Relaxed structures from a DFT study of an adlayer of atomic Al on Ru(10-15)

They can include metastable forms and reference structures, such as a clean host or a free molecule. Learned potentials proposed many of the starting structures, and made any amorphous part.

A slab (AlRu80), relaxed in rev-vdW-DF2 with the first 40 atoms held:
81
Lattice="12.5651 0 0 -1.1695 10.7792 0 0 0 22.5" pbc="T T F"
Ru 6.883 0.747 6
Ru 6.591 3.442 6
Ru 6.299 6.136 6
Ru 6.006 8.831 6
Ru 0.308 0.034 6.134
Ru 0.016 2.728 6.134
Ru -0.276 5.423 6.134
Ru -0.569 8.118 6.134
Ru 4.544 1.856 6.804
Ru 4.252 4.551 6.804
Ru 3.96 7.246 6.804
Ru 3.667 9.941 6.804
Ru 10.535 1.143 6.937
Ru 10.242 3.838 6.937
Ru 9.95 6.533 6.937
Ru 9.657 9.227 6.937
Ru 2.498 0.271 7.607
Ru 2.205 2.966 7.607
Ru 1.913 5.661 7.607
Ru 1.621 8.355 7.607
Ru 8.196 2.252 7.741
Ru 7.903 4.947 7.741
Ru 7.611 7.642 7.741
Ru 7.318 10.337 7.741
Ru 0.159 1.381 8.411
Ru -0.134 4.075 8.411
Ru -0.426 6.77 8.411
Ru -0.718 9.465 8.411
Ru 6.149 0.667 8.544
Ru 5.857 3.362 8.544
Ru 5.564 6.057 8.544
Ru 5.272 8.752 8.544
Ru 10.385 2.49 9.214
Ru 10.092 5.185 9.214
Ru 9.8 7.88 9.214
Ru 9.508 10.574 9.214
Ru 3.81 1.777 9.348
Ru 3.518 4.471 9.348
Ru 3.225 7.166 9.348
Ru 2.933 9.861 9.348
Ru 8.346 0.906 10.007
Ru 8.038 3.588 9.999
Ru 7.753 6.295 10.014
Ru 7.451 8.999 9.999
Ru 1.768 0.193 10.111
Ru 1.476 2.884 10.11
Ru 1.182 5.58 10.121
Ru 0.889 8.276 10.12
Ru 6 2.011 10.805
Ru 5.711 4.712 10.801
Ru 5.419 7.405 10.8
Ru 5.123 10.103 10.803
Ru 11.967 1.298 10.935
Ru 11.677 3.999 10.94
Ru 11.094 9.378 10.94
Ru 11.384 6.689 10.955
Ru 3.928 0.427 11.647
Ru 3.635 3.12 11.649
Ru 3.344 5.818 11.647
Ru 9.627 2.404 11.733
Ru 9.348 5.058 11.7
Ru 9.046 7.844 11.7
Ru 3.05 8.509 11.652
Ru 8.75 10.495 11.734
Ru 1.569 1.534 12.322
Ru 1.296 4.22 12.325
Ru 0.988 6.924 12.336
Ru 0.71 9.626 12.324
Ru 7.554 0.821 12.474
Ru 7.25 3.508 12.476
Ru 6.963 6.21 12.539
Ru 6.665 8.912 12.476
Ru 11.889 2.648 13.088
Ru 11.598 5.346 13.116
Ru 11.305 8.045 13.116
Ru 11.011 10.743 13.088
Ru 5.316 1.938 13.237
Ru 5.024 4.629 13.236
Ru 4.731 7.337 13.236
Ru 4.437 10.029 13.236
Al 9.312 6.462 13.814

A slab (AlRu80), relaxed in rev-vdW-DF2 with the first 40 atoms held:
81
Lattice="12.5651 0 0 -1.1695 10.7792 0 0 0 22.5" pbc="T T F"
Ru 6.883 0.747 6
Ru 6.591 3.442 6
Ru 6.299 6.136 6
Ru 6.006 8.831 6
Ru 0.308 0.034 6.134
Ru 0.016 2.728 6.134
Ru -0.276 5.423 6.134
Ru -0.569 8.118 6.134
Ru 4.544 1.856 6.804
Ru 4.252 4.551 6.804
Ru 3.96 7.246 6.804
Ru 3.667 9.941 6.804
Ru 10.535 1.143 6.937
Ru 10.242 3.838 6.937
Ru 9.95 6.533 6.937
Ru 9.657 9.227 6.937
Ru 2.498 0.271 7.607
Ru 2.205 2.966 7.607
Ru 1.913 5.661 7.607
Ru 1.621 8.355 7.607
Ru 8.196 2.252 7.741
Ru 7.903 4.947 7.741
Ru 7.611 7.642 7.741
Ru 7.318 10.337 7.741
Ru 0.159 1.381 8.411
Ru -0.134 4.075 8.411
Ru -0.426 6.77 8.411
Ru -0.718 9.465 8.411
Ru 6.149 0.667 8.544
Ru 5.857 3.362 8.544
Ru 5.564 6.057 8.544
Ru 5.272 8.752 8.544
Ru 10.385 2.49 9.214
Ru 10.092 5.185 9.214
Ru 9.8 7.88 9.214
Ru 9.508 10.574 9.214
Ru 3.81 1.777 9.348
Ru 3.518 4.471 9.348
Ru 3.225 7.166 9.348
Ru 2.933 9.861 9.348
Ru 8.344 0.905 10.009
Ru 8.059 3.603 10.007
Ru 7.76 6.294 10.02
Ru 7.473 8.991 10.005
Ru 1.768 0.191 10.118
Ru 1.476 2.882 10.116
Ru 1.174 5.581 10.121
Ru 0.89 8.28 10.115
Ru 6.001 2.019 10.795
Ru 5.702 4.701 10.799
Ru 5.408 7.412 10.799
Ru 5.124 10.096 10.795
Ru 11.965 1.3 10.935
Ru 11.669 3.996 10.934
Ru 11.38 6.685 10.931
Ru 11.087 9.382 10.935
Ru 3.926 0.426 11.648
Ru 3.625 3.121 11.649
Ru 3.37 5.819 11.552
Ru 3.042 8.509 11.648
Ru 9.623 2.404 11.746
Ru 9.035 7.802 11.749
Ru 8.749 10.492 11.743
Ru 9.33 5.101 11.758
Ru 1.574 1.532 12.328
Ru 0.695 9.62 12.328
Ru 1.275 4.194 12.365
Ru 0.977 6.956 12.367
Ru 7.541 0.821 12.471
Ru 7.271 3.515 12.469
Ru 6.946 6.207 12.487
Ru 6.684 8.908 12.468
Ru 11.879 2.648 13.082
Ru 11.558 5.345 13.089
Ru 11.292 8.046 13.08
Ru 11.011 10.739 13.081
Ru 5.316 1.946 13.228
Ru 4.441 10.02 13.228
Ru 5.01 4.62 13.263
Ru 4.714 7.342 13.262
Al 2.667 5.74 13.959

A slab (Al4Ru80), relaxed in rev-vdW-DF2 with the first 40 atoms held:
84
Lattice="12.5651 0 0 -1.1695 10.7792 0 0 0 22.5" pbc="T T F"
Ru 6.883 0.747 6
Ru 6.591 3.442 6
Ru 6.299 6.136 6
Ru 6.006 8.831 6
Ru 0.308 0.034 6.134
Ru 0.016 2.728 6.134
Ru -0.276 5.423 6.134
Ru -0.569 8.118 6.134
Ru 4.544 1.856 6.804
Ru 4.252 4.551 6.804
Ru 3.96 7.246 6.804
Ru 3.667 9.941 6.804
Ru 10.535 1.143 6.937
Ru 10.242 3.838 6.937
Ru 9.95 6.533 6.937
Ru 9.657 9.227 6.937
Ru 2.498 0.271 7.607
Ru 2.205 2.966 7.607
Ru 1.913 5.661 7.607
Ru 1.621 8.355 7.607
Ru 8.196 2.252 7.741
Ru 7.903 4.947 7.741
Ru 7.611 7.642 7.741
Ru 7.318 10.337 7.741
Ru 0.159 1.381 8.411
Ru -0.134 4.075 8.411
Ru -0.426 6.77 8.411
Ru -0.718 9.465 8.411
Ru 6.149 0.667 8.544
Ru 5.857 3.362 8.544
Ru 5.564 6.057 8.544
Ru 5.272 8.752 8.544
Ru 10.385 2.49 9.214
Ru 10.092 5.185 9.214
Ru 9.8 7.88 9.214
Ru 9.508 10.574 9.214
Ru 3.81 1.777 9.348
Ru 3.518 4.471 9.348
Ru 3.225 7.166 9.348
Ru 2.933 9.861 9.348
Ru 8.313 0.902 9.998
Ru 8.021 3.596 9.998
Ru 7.728 6.291 9.998
Ru 7.436 8.986 9.998
Ru 1.768 0.191 10.126
Ru 1.475 2.886 10.126
Ru 1.183 5.581 10.126
Ru 0.89 8.276 10.126
Ru 6.009 2.015 10.815
Ru 5.717 4.71 10.815
Ru 5.424 7.405 10.815
Ru 5.132 10.1 10.815
Ru 11.979 1.3 10.974
Ru 11.686 3.994 10.974
Ru 11.394 6.689 10.974
Ru 11.102 9.384 10.974
Ru 3.929 0.426 11.652
Ru 9.632 2.408 11.654
Ru 3.637 3.121 11.652
Ru 9.339 5.102 11.654
Ru 3.344 5.816 11.652
Ru 9.047 7.797 11.654
Ru 3.052 8.511 11.652
Ru 8.754 10.492 11.654
Ru 1.589 1.534 12.348
Ru 1.296 4.229 12.348
Ru 1.004 6.924 12.348
Ru 0.711 9.619 12.348
Ru 7.554 0.821 12.552
Ru 7.261 3.516 12.552
Ru 6.969 6.211 12.552
Ru 6.677 8.905 12.552
Ru 5.3 1.939 13.244
Ru 11.897 2.653 13.164
Ru 5.008 4.634 13.244
Ru 11.605 5.348 13.165
Ru 4.715 7.328 13.244
Ru 11.313 8.043 13.165
Ru 4.423 10.023 13.244
Ru 11.02 10.738 13.165
Al 9.933 1.077 13.861
Al 9.641 3.771 13.861
Al 9.348 6.466 13.861
Al 9.056 9.161 13.861

A slab (Al4Ru80), relaxed in rev-vdW-DF2 with the first 40 atoms held:
84
Lattice="12.5651 0 0 -1.1695 10.7792 0 0 0 22.5" pbc="T T F"
Ru 6.883 0.747 6
Ru 6.591 3.442 6
Ru 6.299 6.136 6
Ru 6.006 8.831 6
Ru 0.308 0.034 6.134
Ru 0.016 2.728 6.134
Ru -0.276 5.423 6.134
Ru -0.569 8.118 6.134
Ru 4.544 1.856 6.804
Ru 4.252 4.551 6.804
Ru 3.96 7.246 6.804
Ru 3.667 9.941 6.804
Ru 10.535 1.143 6.937
Ru 10.242 3.838 6.937
Ru 9.95 6.533 6.937
Ru 9.657 9.227 6.937
Ru 2.498 0.271 7.607
Ru 2.205 2.966 7.607
Ru 1.913 5.661 7.607
Ru 1.621 8.355 7.607
Ru 8.196 2.252 7.741
Ru 7.903 4.947 7.741
Ru 7.611 7.642 7.741
Ru 7.318 10.337 7.741
Ru 0.159 1.381 8.411
Ru -0.134 4.075 8.411
Ru -0.426 6.77 8.411
Ru -0.718 9.465 8.411
Ru 6.149 0.667 8.544
Ru 5.857 3.362 8.544
Ru 5.564 6.057 8.544
Ru 5.272 8.752 8.544
Ru 10.385 2.49 9.214
Ru 10.092 5.185 9.214
Ru 9.8 7.88 9.214
Ru 9.508 10.574 9.214
Ru 3.81 1.777 9.348
Ru 3.518 4.471 9.348
Ru 3.225 7.166 9.348
Ru 2.933 9.861 9.348
Ru 8.31 0.901 9.989
Ru 8.033 3.59 10.003
Ru 7.724 6.291 10.013
Ru 7.447 8.995 10.002
Ru 1.77 0.19 10.126
Ru 1.48 2.883 10.123
Ru 1.172 5.58 10.133
Ru 0.89 8.281 10.129
Ru 6.008 2.019 10.815
Ru 5.709 4.7 10.81
Ru 5.412 7.414 10.809
Ru 5.13 10.096 10.815
Ru 11.975 1.3 10.945
Ru 11.676 4.004 10.966
Ru 11.383 6.681 10.969
Ru 11.096 9.377 10.963
Ru 3.629 3.126 11.648
Ru 3.369 5.82 11.561
Ru 3.044 8.507 11.648
Ru 3.925 0.421 11.656
Ru 9.632 2.367 11.688
Ru 9.336 5.098 11.665
Ru 9.04 7.805 11.662
Ru 8.748 10.531 11.686
Ru 1.606 1.536 12.333
Ru 1.277 4.182 12.387
Ru 0.978 6.962 12.392
Ru 0.691 9.623 12.352
Ru 7.538 0.819 12.492
Ru 7.266 3.506 12.549
Ru 6.679 8.915 12.548
Ru 6.94 6.208 12.568
Ru 11.898 2.636 13.123
Ru 11.026 10.748 13.12
Ru 5.298 1.938 13.239
Ru 11.574 5.338 13.185
Ru 11.285 8.053 13.165
Ru 4.423 10.023 13.241
Ru 4.994 4.621 13.272
Ru 4.696 7.338 13.273
Al 9.63 3.67 13.843
Al 9.019 9.267 13.846
Al 9.32 6.467 13.852
Al 2.656 5.734 13.977

A slab (Al8Ru80), relaxed in rev-vdW-DF2 with the first 40 atoms held:
88
Lattice="12.5651 0 0 -1.1695 10.7792 0 0 0 22.5" pbc="T T F"
Ru 6.883 0.747 6
Ru 6.591 3.442 6
Ru 6.299 6.136 6
Ru 6.006 8.831 6
Ru 0.308 0.034 6.134
Ru 0.016 2.728 6.134
Ru -0.276 5.423 6.134
Ru -0.569 8.118 6.134
Ru 4.544 1.856 6.804
Ru 4.252 4.551 6.804
Ru 3.96 7.246 6.804
Ru 3.667 9.941 6.804
Ru 10.535 1.143 6.937
Ru 10.242 3.838 6.937
Ru 9.95 6.533 6.937
Ru 9.657 9.227 6.937
Ru 2.498 0.271 7.607
Ru 2.205 2.966 7.607
Ru 1.913 5.661 7.607
Ru 1.621 8.355 7.607
Ru 8.196 2.252 7.741
Ru 7.903 4.947 7.741
Ru 7.611 7.642 7.741
Ru 7.318 10.337 7.741
Ru 0.159 1.381 8.411
Ru -0.134 4.075 8.411
Ru -0.426 6.77 8.411
Ru -0.718 9.465 8.411
Ru 6.149 0.667 8.544
Ru 5.857 3.362 8.544
Ru 5.564 6.057 8.544
Ru 5.272 8.752 8.544
Ru 10.385 2.49 9.214
Ru 10.092 5.185 9.214
Ru 9.8 7.88 9.214
Ru 9.508 10.574 9.214
Ru 3.81 1.777 9.348
Ru 3.518 4.471 9.348
Ru 3.225 7.166 9.348
Ru 2.933 9.861 9.348
Ru 8.309 0.902 10.003
Ru 8.017 3.596 10.002
Ru 7.724 6.291 10.002
Ru 7.432 8.986 10.002
Ru 1.764 0.192 10.153
Ru 1.472 2.887 10.153
Ru 1.179 5.582 10.153
Ru 0.887 8.276 10.153
Ru 5.995 2.014 10.824
Ru 5.702 4.709 10.824
Ru 5.41 7.404 10.824
Ru 5.118 10.099 10.824
Ru 11.963 1.298 10.974
Ru 11.671 3.993 10.974
Ru 11.379 6.687 10.974
Ru 11.086 9.382 10.974
Ru 3.953 0.429 11.581
Ru 3.661 3.124 11.581
Ru 3.369 5.819 11.581
Ru 3.076 8.513 11.581
Ru 9.621 2.407 11.658
Ru 9.328 5.102 11.658
Ru 9.036 7.797 11.658
Ru 8.744 10.491 11.658
Ru 1.548 1.532 12.437
Ru 1.255 4.227 12.437
Ru 0.963 6.921 12.438
Ru 0.67 9.617 12.438
Ru 7.544 0.818 12.575
Ru 7.252 3.513 12.575
Ru 6.959 6.208 12.575
Ru 6.667 8.903 12.575
Ru 11.843 2.649 13.183
Ru 11.552 5.344 13.183
Ru 11.26 8.039 13.183
Ru 10.966 10.734 13.183
Ru 5.286 1.936 13.31
Ru 4.994 4.631 13.31
Ru 4.701 7.326 13.31
Ru 4.409 10.02 13.31
Al 9.882 1.073 13.871
Al 9.591 3.768 13.872
Al 9.302 6.463 13.873
Al 9.009 9.158 13.873
Al 3.279 0.355 14.045
Al 2.986 3.05 14.045
Al 2.694 5.745 14.045
Al 2.401 8.44 14.045

A slab (Al8Ru80), relaxed in rev-vdW-DF2 with the first 40 atoms held:
88
Lattice="12.5651 0 0 -1.1695 10.7792 0 0 0 22.5" pbc="T T F"
Ru 6.883 0.747 6
Ru 6.591 3.442 6
Ru 6.299 6.136 6
Ru 6.006 8.831 6
Ru 0.308 0.034 6.134
Ru 0.016 2.728 6.134
Ru -0.276 5.423 6.134
Ru -0.569 8.118 6.134
Ru 4.544 1.856 6.804
Ru 4.252 4.551 6.804
Ru 3.96 7.246 6.804
Ru 3.667 9.941 6.804
Ru 10.535 1.143 6.937
Ru 10.242 3.838 6.937
Ru 9.95 6.533 6.937
Ru 9.657 9.227 6.937
Ru 2.498 0.271 7.607
Ru 2.205 2.966 7.607
Ru 1.913 5.661 7.607
Ru 1.621 8.355 7.607
Ru 8.196 2.252 7.741
Ru 7.903 4.947 7.741
Ru 7.611 7.642 7.741
Ru 7.318 10.337 7.741
Ru 0.159 1.381 8.411
Ru -0.134 4.075 8.411
Ru -0.426 6.77 8.411
Ru -0.718 9.465 8.411
Ru 6.149 0.667 8.544
Ru 5.857 3.362 8.544
Ru 5.564 6.057 8.544
Ru 5.272 8.752 8.544
Ru 10.385 2.49 9.214
Ru 10.092 5.185 9.214
Ru 9.8 7.88 9.214
Ru 9.508 10.574 9.214
Ru 3.81 1.777 9.348
Ru 3.518 4.471 9.348
Ru 3.225 7.166 9.348
Ru 2.933 9.861 9.348
Ru 8.314 0.899 10.006
Ru 8.023 3.594 9.996
Ru 7.723 6.293 10.006
Ru 7.441 8.99 10.003
Ru 1.759 0.194 10.146
Ru 1.474 2.886 10.133
Ru 1.176 5.579 10.148
Ru 0.886 8.275 10.149
Ru 5.984 2.022 10.803
Ru 5.715 4.705 10.809
Ru 5.394 7.399 10.814
Ru 5.108 10.096 10.837
Ru 11.969 1.292 10.973
Ru 11.678 4.002 10.975
Ru 11.383 6.688 10.974
Ru 11.087 9.38 10.977
Ru 3.944 0.432 11.569
Ru 3.368 5.822 11.582
Ru 3.073 8.507 11.571
Ru 9.623 2.403 11.671
Ru 3.619 3.119 11.657
Ru 9.337 5.099 11.658
Ru 9.037 7.801 11.674
Ru 8.743 10.493 11.674
Ru 1.557 1.563 12.402
Ru 1.272 4.194 12.401
Ru 0.969 6.926 12.437
Ru 0.675 9.613 12.428
Ru 7.27 3.514 12.549
Ru 7.574 0.873 12.558
Ru 6.946 6.2 12.573
Ru 6.715 8.861 12.552
Ru 11.861 2.646 13.17
Ru 11.573 5.341 13.186
Ru 11.263 8.042 13.188
Ru 10.977 10.739 13.176
Ru 5.272 1.962 13.27
Ru 5.001 4.612 13.267
Ru 4.684 7.31 13.32
Ru 4.357 10.025 13.364
Al 9.886 1.069 13.94
Al 9.617 3.776 13.876
Al 9.316 6.454 13.868
Al 9.017 9.165 13.94
Al 3.252 0.433 14.018
Al 2.689 5.655 14.02
Al 2.399 8.437 14.041
Al 6.49 10.234 14.671

A slab (Al12Ru80), relaxed in rev-vdW-DF2 with the first 40 atoms held:
92
Lattice="12.5651 0 0 -1.1695 10.7792 0 0 0 22.5" pbc="T T F"
Ru 6.883 0.747 6
Ru 6.591 3.442 6
Ru 6.299 6.136 6
Ru 6.006 8.831 6
Ru 0.308 0.034 6.134
Ru 0.016 2.728 6.134
Ru -0.276 5.423 6.134
Ru -0.569 8.118 6.134
Ru 4.544 1.856 6.804
Ru 4.252 4.551 6.804
Ru 3.96 7.246 6.804
Ru 3.667 9.941 6.804
Ru 10.535 1.143 6.937
Ru 10.242 3.838 6.937
Ru 9.95 6.533 6.937
Ru 9.657 9.227 6.937
Ru 2.498 0.271 7.607
Ru 2.205 2.966 7.607
Ru 1.913 5.661 7.607
Ru 1.621 8.355 7.607
Ru 8.196 2.252 7.741
Ru 7.903 4.947 7.741
Ru 7.611 7.642 7.741
Ru 7.318 10.337 7.741
Ru 0.159 1.381 8.411
Ru -0.134 4.075 8.411
Ru -0.426 6.77 8.411
Ru -0.718 9.465 8.411
Ru 6.149 0.667 8.544
Ru 5.857 3.362 8.544
Ru 5.564 6.057 8.544
Ru 5.272 8.752 8.544
Ru 10.385 2.49 9.214
Ru 10.092 5.185 9.214
Ru 9.8 7.88 9.214
Ru 9.508 10.574 9.214
Ru 3.81 1.777 9.348
Ru 3.518 4.471 9.348
Ru 3.225 7.166 9.348
Ru 2.933 9.861 9.348
Ru 8.308 0.902 10.002
Ru 8.016 3.596 10.002
Ru 7.724 6.291 10.002
Ru 7.431 8.986 10.002
Ru 1.757 0.191 10.131
Ru 1.465 2.886 10.132
Ru 1.173 5.58 10.131
Ru 0.88 8.275 10.132
Ru 5.996 2.014 10.818
Ru 5.704 4.709 10.818
Ru 5.412 7.404 10.818
Ru 5.119 10.098 10.818
Ru 11.969 1.298 10.968
Ru 11.677 3.993 10.968
Ru 11.384 6.688 10.968
Ru 11.092 9.383 10.968
Ru 3.937 0.427 11.595
Ru 9.614 2.406 11.645
Ru 3.645 3.122 11.595
Ru 9.322 5.101 11.645
Ru 3.352 5.816 11.595
Ru 9.029 7.795 11.644
Ru 3.06 8.511 11.595
Ru 8.737 10.491 11.645
Ru 1.582 1.535 12.405
Ru 1.289 4.229 12.405
Ru 0.997 6.924 12.404
Ru 0.705 9.619 12.404
Ru 7.541 0.818 12.582
Ru 7.248 3.513 12.581
Ru 6.956 6.208 12.581
Ru 6.664 8.903 12.582
Ru 11.799 2.643 13.247
Ru 11.507 5.338 13.248
Ru 11.214 8.033 13.246
Ru 10.921 10.727 13.246
Ru 5.289 1.936 13.31
Ru 4.997 4.631 13.31
Ru 4.705 7.326 13.31
Ru 4.412 10.02 13.31
Al 9.841 1.068 13.868
Al 9.551 3.763 13.868
Al 9.259 6.458 13.868
Al 8.962 9.152 13.867
Al 3.343 0.363 14.126
Al 3.05 3.058 14.126
Al 2.758 5.753 14.127
Al 2.465 8.447 14.126
Al 0.79 1.448 14.916
Al 0.498 4.144 14.916
Al 0.207 6.839 14.916
Al -0.087 9.534 14.916

A slab (Al12Ru80), relaxed in rev-vdW-DF2 with the first 40 atoms held:
92
Lattice="12.5651 0 0 -1.1695 10.7792 0 0 0 22.5" pbc="T T F"
Ru 6.883 0.747 6
Ru 6.591 3.442 6
Ru 6.299 6.136 6
Ru 6.006 8.831 6
Ru 0.308 0.034 6.134
Ru 0.016 2.728 6.134
Ru -0.276 5.423 6.134
Ru -0.569 8.118 6.134
Ru 4.544 1.856 6.804
Ru 4.252 4.551 6.804
Ru 3.96 7.246 6.804
Ru 3.667 9.941 6.804
Ru 10.535 1.143 6.937
Ru 10.242 3.838 6.937
Ru 9.95 6.533 6.937
Ru 9.657 9.227 6.937
Ru 2.498 0.271 7.607
Ru 2.205 2.966 7.607
Ru 1.913 5.661 7.607
Ru 1.621 8.355 7.607
Ru 8.196 2.252 7.741
Ru 7.903 4.947 7.741
Ru 7.611 7.642 7.741
Ru 7.318 10.337 7.741
Ru 0.159 1.381 8.411
Ru -0.134 4.075 8.411
Ru -0.426 6.77 8.411
Ru -0.718 9.465 8.411
Ru 6.149 0.667 8.544
Ru 5.857 3.362 8.544
Ru 5.564 6.057 8.544
Ru 5.272 8.752 8.544
Ru 10.385 2.49 9.214
Ru 10.092 5.185 9.214
Ru 9.8 7.88 9.214
Ru 9.508 10.574 9.214
Ru 3.81 1.777 9.348
Ru 3.518 4.471 9.348
Ru 3.225 7.166 9.348
Ru 2.933 9.861 9.348
Ru 8.315 0.9 9.999
Ru 8.02 3.595 10.002
Ru 7.724 6.295 10.005
Ru 7.439 8.989 10.002
Ru 1.758 0.185 10.132
Ru 1.466 2.891 10.131
Ru 1.174 5.588 10.142
Ru 0.884 8.269 10.139
Ru 5.981 2.015 10.809
Ru 5.715 4.711 10.818
Ru 5.398 7.398 10.809
Ru 5.114 10.097 10.831
Ru 11.38 6.685 10.941
Ru 11.97 1.301 10.965
Ru 11.676 3.998 10.968
Ru 11.089 9.377 10.968
Ru 3.934 0.434 11.593
Ru 3.651 3.117 11.602
Ru 9.337 5.106 11.647
Ru 3.363 5.817 11.6
Ru 3.064 8.509 11.589
Ru 9.61 2.402 11.662
Ru 9.038 7.801 11.665
Ru 8.729 10.491 11.663
Ru 1.588 1.537 12.396
Ru 1.287 4.227 12.394
Ru 0.98 6.922 12.422
Ru 0.701 9.621 12.394
Ru 7.591 0.866 12.546
Ru 7.255 3.511 12.574
Ru 6.954 6.209 12.578
Ru 6.717 8.865 12.554
Ru 11.803 2.633 13.241
Ru 11.535 5.366 13.233
Ru 11.235 8.014 13.234
Ru 10.924 10.735 13.218
Ru 5.292 1.943 13.318
Ru 5.011 4.636 13.301
Ru 4.702 7.319 13.318
Ru 4.387 10.017 13.356
Al 9.851 1.064 13.945
Al 9.589 3.788 13.86
Al 9.282 6.455 13.886
Al 8.997 9.152 13.938
Al 3.347 0.357 14.141
Al 3.057 3.06 14.135
Al 2.734 5.749 14.103
Al 2.442 8.448 14.101
Al 6.501 10.252 14.684
Al 0.802 1.443 14.899
Al 0.493 4.176 14.87
Al -0.099 9.506 14.865

A slab (Al12Ru80), relaxed in rev-vdW-DF2 with the first 40 atoms held:
92
Lattice="12.5651 0 0 -1.1695 10.7792 0 0 0 22.5" pbc="T T F"
Ru 6.883 0.747 6
Ru 6.591 3.442 6
Ru 6.299 6.136 6
Ru 6.006 8.831 6
Ru 0.308 0.034 6.134
Ru 0.016 2.728 6.134
Ru -0.276 5.423 6.134
Ru -0.569 8.118 6.134
Ru 4.544 1.856 6.804
Ru 4.252 4.551 6.804
Ru 3.96 7.246 6.804
Ru 3.667 9.941 6.804
Ru 10.535 1.143 6.937
Ru 10.242 3.838 6.937
Ru 9.95 6.533 6.937
Ru 9.657 9.227 6.937
Ru 2.498 0.271 7.607
Ru 2.205 2.966 7.607
Ru 1.913 5.661 7.607
Ru 1.621 8.355 7.607
Ru 8.196 2.252 7.741
Ru 7.903 4.947 7.741
Ru 7.611 7.642 7.741
Ru 7.318 10.337 7.741
Ru 0.159 1.381 8.411
Ru -0.134 4.075 8.411
Ru -0.426 6.77 8.411
Ru -0.718 9.465 8.411
Ru 6.149 0.667 8.544
Ru 5.857 3.362 8.544
Ru 5.564 6.057 8.544
Ru 5.272 8.752 8.544
Ru 10.385 2.49 9.214
Ru 10.092 5.185 9.214
Ru 9.8 7.88 9.214
Ru 9.508 10.574 9.214
Ru 3.81 1.777 9.348
Ru 3.518 4.471 9.348
Ru 3.225 7.166 9.348
Ru 2.933 9.861 9.348
Ru 8.318 0.902 10.005
Ru 8.025 3.596 10.001
Ru 7.733 6.294 9.999
Ru 7.441 8.989 10.004
Ru 1.466 2.875 10.135
Ru 1.176 5.581 10.143
Ru 0.878 8.288 10.136
Ru 1.765 0.192 10.16
Ru 5.993 2.013 10.83
Ru 5.675 4.706 10.8
Ru 5.408 7.405 10.829
Ru 5.091 10.095 10.8
Ru 11.972 1.302 10.954
Ru 11.674 3.989 10.966
Ru 11.38 6.691 10.964
Ru 11.095 9.379 10.956
Ru 3.954 0.42 11.582
Ru 3.653 3.136 11.595
Ru 3.356 5.807 11.602
Ru 3.067 8.517 11.595
Ru 9.62 2.408 11.67
Ru 9.313 5.1 11.674
Ru 9.035 7.797 11.669
Ru 8.749 10.492 11.684
Ru 1.549 1.527 12.437
Ru 1.285 4.233 12.395
Ru 0.993 6.921 12.391
Ru 0.669 9.621 12.441
Ru 7.293 3.556 12.544
Ru 7.015 6.177 12.539
Ru 6.711 8.946 12.546
Ru 7.588 0.783 12.551
Ru 11.829 2.62 13.217
Ru 11.499 5.336 13.235
Ru 11.237 8.063 13.218
Ru 10.951 10.731 13.176
Ru 5.003 4.632 13.325
Ru 4.41 10.024 13.327
Ru 5.27 1.929 13.355
Ru 4.691 7.326 13.351
Al 9.584 3.745 13.946
Al 9.29 6.482 13.946
Al 3.288 0.356 14.048
Al 9.874 1.078 13.96
Al 9 9.151 13.961
Al 3.034 3.054 14.097
Al 2.764 5.758 14.148
Al 2.45 8.442 14.098
Al 7.388 2.174 14.683
Al 6.808 7.545 14.681
Al 0.493 4.109 14.86
Al 0.191 6.87 14.853

A slab (Al16Ru80), relaxed in rev-vdW-DF2 with the first 40 atoms held:
96
Lattice="12.5651 0 0 -1.1695 10.7792 0 0 0 22.5" pbc="T T F"
Ru 6.883 0.747 6
Ru 6.591 3.442 6
Ru 6.299 6.136 6
Ru 6.006 8.831 6
Ru 0.308 0.034 6.134
Ru 0.016 2.728 6.134
Ru -0.276 5.423 6.134
Ru -0.569 8.118 6.134
Ru 4.544 1.856 6.804
Ru 4.252 4.551 6.804
Ru 3.96 7.246 6.804
Ru 3.667 9.941 6.804
Ru 10.535 1.143 6.937
Ru 10.242 3.838 6.937
Ru 9.95 6.533 6.937
Ru 9.657 9.227 6.937
Ru 2.498 0.271 7.607
Ru 2.205 2.966 7.607
Ru 1.913 5.661 7.607
Ru 1.621 8.355 7.607
Ru 8.196 2.252 7.741
Ru 7.903 4.947 7.741
Ru 7.611 7.642 7.741
Ru 7.318 10.337 7.741
Ru 0.159 1.381 8.411
Ru -0.134 4.075 8.411
Ru -0.426 6.77 8.411
Ru -0.718 9.465 8.411
Ru 6.149 0.667 8.544
Ru 5.857 3.362 8.544
Ru 5.564 6.057 8.544
Ru 5.272 8.752 8.544
Ru 10.385 2.49 9.214
Ru 10.092 5.185 9.214
Ru 9.8 7.88 9.214
Ru 9.508 10.574 9.214
Ru 3.81 1.777 9.348
Ru 3.518 4.471 9.348
Ru 3.225 7.166 9.348
Ru 2.933 9.861 9.348
Ru 8.312 0.903 9.992
Ru 8.02 3.597 9.992
Ru 7.727 6.292 9.992
Ru 7.435 8.987 9.992
Ru 1.754 0.191 10.131
Ru 1.462 2.886 10.131
Ru 1.169 5.581 10.131
Ru 0.877 8.275 10.131
Ru 5.976 2.012 10.808
Ru 5.684 4.707 10.808
Ru 5.392 7.402 10.808
Ru 5.099 10.097 10.808
Ru 11.97 1.298 10.96
Ru 11.677 3.993 10.96
Ru 11.385 6.688 10.96
Ru 11.093 9.383 10.96
Ru 3.931 0.427 11.588
Ru 3.639 3.121 11.588
Ru 3.346 5.816 11.588
Ru 3.054 8.511 11.588
Ru 9.613 2.407 11.662
Ru 9.321 5.102 11.662
Ru 9.028 7.796 11.662
Ru 8.736 10.491 11.662
Ru 1.566 1.534 12.408
Ru 1.273 4.229 12.408
Ru 0.981 6.923 12.408
Ru 0.689 9.618 12.408
Ru 7.603 0.825 12.541
Ru 7.311 3.52 12.541
Ru 7.018 6.215 12.541
Ru 6.726 8.91 12.541
Ru 11.798 2.643 13.245
Ru 11.506 5.338 13.245
Ru 11.213 8.033 13.245
Ru 10.921 10.728 13.245
Ru 5.277 1.935 13.344
Ru 4.984 4.63 13.344
Ru 4.692 7.325 13.344
Ru 4.4 10.019 13.344
Al 9.882 1.073 13.962
Al 9.59 3.767 13.962
Al 9.297 6.463 13.962
Al 9.005 9.157 13.962
Al 3.338 0.362 14.115
Al 3.046 3.056 14.115
Al 2.753 5.751 14.115
Al 2.461 8.446 14.115
Al 7.335 2.162 14.816
Al 7.043 4.857 14.816
Al 6.751 7.552 14.816
Al 6.458 10.246 14.816
Al 0.789 1.449 14.918
Al 0.497 4.144 14.918
Al 0.205 6.838 14.918
Al -0.088 9.533 14.918
